Relaxed structures from a DFT study of the gas-phase silylation Pt(CH3)2(cod) + SiH4 → Pt(SiH3)(CH3)(cod) + CH4; cod: 1,5-cyclooctadiene

They can include metastable forms and fragments. Learned potentials proposed many of the starting structures.

An intermediate (10 C, 22 H, 1 Pt and 1 Si atoms, singlet), relaxed in ωB97X-D3(BJ):
34
pbc="F F F"
Pt -0.795 0.133 -0.369
C -0.054 -0.75 -2.201
H -0.147 -1.847 -2.143
H 0.991 -0.512 -2.451
H -0.668 -0.435 -3.061
C -2.516 -0.974 -0.729
H -2.554 -1.786 0.017
H -3.442 -0.392 -0.628
H -2.496 -1.42 -1.733
C 1.31 0.98 -0.277
H 1.427 1.456 -1.253
C 0.536 1.658 0.654
H 0.125 2.627 0.351
C 0.535 1.417 2.15
H 1.384 1.965 2.6
H -0.38 1.871 2.555
C 0.593 -0.063 2.576
H 0.18 -0.147 3.593
H 1.638 -0.398 2.651
C -0.16 -1.025 1.674
H -1.142 -1.361 2.017
C 0.411 -1.691 0.622
H -0.139 -2.536 0.197
C 1.841 -1.529 0.154
H 1.911 -1.979 -0.845
H 2.506 -2.125 0.805
C 2.35 -0.075 0.086
H 3.157 -0.028 -0.661
H 2.818 0.213 1.04
Si -1.729 1.69 -1.778
H -2.549 1.086 -2.861
H -2.592 2.69 -1.087
H -1.719 0.814 0.764
H -0.63 2.469 -2.428
